Relaxed structures from a DFT study of a free-standing (110) film of 16 cation layers cut from polar orthorhombic (Pca21) HfO2; polar axis c, bare

They can include metastable forms, forms that only their symmetry keeps from distorting, and reference structures, such as a clean host or a free molecule. Many lattices were held, and may come from another functional. Learned potentials proposed many of the starting structures, and made any amorphous part.

A film (32 Hf and 64 O atoms), relaxed in r2SCAN+rVV10:
96
Lattice="5.0381 0 0 0 7.2419 0 0 0 41.5" pbc="T T F"
O 2.877 0.857 7.047
O 0.027 5.242 7.021
O 2.458 5.331 7.198
Hf 1.222 3.656 7.46
Hf 1.301 6.991 7.495
O 0.398 1.753 7.57
O 3.025 3.253 8.338
Hf 3.731 1.412 8.795
Hf 3.758 5.207 8.76
O 5.005 6.892 9.122
O 0.503 4.066 9.222
O 2.466 6.939 9.226
O 5.014 1.791 10.585
O 3.063 4.618 10.632
O 2.491 1.876 10.703
Hf 1.216 0.088 10.898
Hf 1.257 3.536 11.056
O 0.549 5.5 11.499
O 3.063 7.004 11.932
Hf 3.756 1.701 12.407
Hf 3.759 5.202 12.543
O 5.02 3.372 12.736
O 0.546 0.663 12.79
O 2.504 3.481 12.822
O 5.02 5.555 14.221
O 3.078 1.144 14.252
O 2.501 5.656 14.327
Hf 1.24 3.841 14.493
Hf 1.248 0.092 14.615
O 0.567 2.035 15.129
O 3.08 3.533 15.539
Hf 3.762 5.477 16.043
Hf 3.763 1.73 16.171
O 5.024 7.149 16.33
O 2.505 0.017 16.43
O 0.558 4.431 16.4
O 5.022 2.081 17.838
O 2.503 2.187 17.941
O 3.078 4.911 17.871
Hf 1.243 0.368 18.094
Hf 1.245 3.863 18.225
O 0.561 5.807 18.733
O 3.08 0.061 19.15
Hf 3.763 2.004 19.659
Hf 3.763 5.501 19.789
O 5.023 3.679 19.942
O 0.56 0.958 20.011
O 2.504 3.788 20.045
O 3.079 1.438 21.486
O 5.023 5.85 21.452
O 2.504 5.958 21.554
Hf 1.244 4.137 21.708
Hf 1.245 0.392 21.837
O 0.56 2.335 22.346
O 3.08 3.83 22.762
Hf 3.764 5.774 23.271
Hf 3.762 2.027 23.403
O 5.022 0.208 23.555
O 0.559 4.726 23.626
O 2.503 0.315 23.659
O 5.023 2.378 25.067
O 3.077 5.206 25.097
O 2.505 2.488 25.166
Hf 1.244 0.665 25.326
Hf 1.243 4.16 25.453
O 0.559 6.104 25.957
O 3.086 0.361 26.366
Hf 3.766 2.303 26.882
Hf 3.758 5.795 27.004
O 0.559 1.25 27.246
O 5.019 3.981 27.169
O 2.501 4.083 27.276
O 3.064 1.731 28.707
O 5.022 6.155 28.675
O 2.5 6.265 28.76
Hf 1.239 4.434 28.954
Hf 1.236 0.694 29.09
O 0.542 2.632 29.564
O 3.068 4.136 29.997
Hf 3.775 6.1 30.441
Hf 3.734 2.306 30.6
O 5.009 0.518 30.794
O 2.494 0.603 30.913
O 0.543 5.018 30.865
O 4.984 2.697 32.271
O 3.021 5.57 32.275
O 2.485 2.744 32.376
Hf 1.211 0.982 32.703
Hf 1.238 4.43 32.736
O 0.504 6.384 33.158
O 2.919 0.641 33.924
Hf 3.818 2.646 34.003
Hf 3.74 5.979 34.037
O 4.977 4.305 34.298
O 0.358 1.539 34.45
O 2.546 4.394 34.479
